Relaxed surfaces of In3SSe3 (P-3m1)

Miller indices refer to the conventional cell with roughly a = 3.9 Å, c = 26.1 Å. A slab's termination, or an adsorbate's site, needn't be the most stable one. Unless it was free, the lattice is the bulk crystal's, which may come from another functional.

A (0001) slab (6 In, 2 S and 6 Se atoms), relaxed in r2SCAN+rVV10 with the first 8 atoms held:
14
Lattice="3.9378 0 0 -1.9689 3.4102 0 0 0 38.2907" pbc="T T F"
In 1.969 1.137 12.232
Se 0 0 13.57
S 1.969 1.137 16.621
In 0 0 17.75
In 0 0 20.541
S 0 2.273 21.67
Se 0 0 24.721
In 0 2.273 26.059
Se 1.969 1.137 7.17
In 0 0 8.51
Se 0 2.273 10.372
Se 1.969 1.137 27.919
In 0 0 29.781
Se 0 2.273 31.12
